Relaxed structures from a DFT study of gaseous InMe(NMe2)2; name: bis(dimethylamido)(methyl)indium

They can include metastable forms and fragments. An ion may have rearranged or come apart. Learned potentials proposed many of the starting structures.

The neutral form of InMe(NMe2)2 (5 C, 15 H, 1 In and 2 N atoms, singlet), relaxed in ωB97X-D3(BJ):
23
pbc="F F F"
In 0.699 -0.083 0.101
C 2.789 -0.374 0.411
H 3.145 -1.238 -0.17
H 2.994 -0.571 1.474
H 3.361 0.514 0.105
C 0.874 2.393 -1.63
N -0.006 1.543 -0.86
C -1.387 1.963 -0.931
H 1.922 2.066 -1.534
H 0.825 3.449 -1.293
H 0.625 2.389 -2.712
H -1.807 1.877 -1.956
H -1.501 3.023 -0.625
H -2.018 1.363 -0.259
C -0.223 -2.48 1.695
N -0.63 -1.441 0.775
C -2.038 -1.5 0.457
H -0.745 -2.405 2.672
H -0.435 -3.493 1.295
H 0.86 -2.426 1.896
H -2.301 -0.766 -0.318
H -2.323 -2.499 0.069
H -2.682 -1.303 1.34

The cation of InMe(NMe2)2 (5 C, 15 H, 1 In and 2 N atoms, charge +1, doublet), relaxed in ωB97X-D3(BJ):
23
pbc="F F F"
In 1.065 0.18 0.05
C 2.902 -0.649 0.617
H 3.701 0.101 0.536
H 2.838 -1.005 1.654
H 3.139 -1.496 -0.042
C 0.52 2.997 -0.768
N -0.044 1.664 -0.584
C -1.408 1.546 -1.07
H -0.067 3.75 -0.212
H 1.557 3.046 -0.399
H 0.525 3.29 -1.833
H -1.476 1.821 -2.138
H -2.09 2.211 -0.509
H -1.78 0.515 -0.975
C -1.64 -1.151 1.274
N -0.497 -1.405 0.436
C -0.366 -2.756 -0.041
H -2.562 -1.537 0.804
H -1.746 -0.077 1.48
H -1.515 -1.694 2.231
H -1.179 -2.966 -0.762
H 0.601 -2.91 -0.538
H -0.479 -3.476 0.789

The anion of InMe(NMe2)2 (5 C, 15 H, 1 In and 2 N atoms, charge -1, doublet), relaxed in ωB97X-D3(BJ):
23
pbc="F F F"
In 0.765 -0.433 -0.578
C 2.711 -0.504 0.472
H 3.101 -1.533 0.554
H 2.587 -0.089 1.488
H 3.457 0.107 -0.063
C 0.768 2.403 -1.794
N 0.194 1.619 -0.735
C -1.184 1.963 -0.516
H 1.824 2.124 -1.958
H 0.749 3.494 -1.559
H 0.247 2.29 -2.779
H -1.84 1.806 -1.411
H -1.301 3.038 -0.24
H -1.599 1.362 0.309
C -0.255 -2.234 1.688
N -0.703 -1.241 0.75
C -2 -1.581 0.229
H -0.936 -2.314 2.568
H -0.189 -3.267 1.259
H 0.747 -1.981 2.075
H -2.333 -0.834 -0.512
H -2.035 -2.578 -0.28
H -2.774 -1.618 1.031
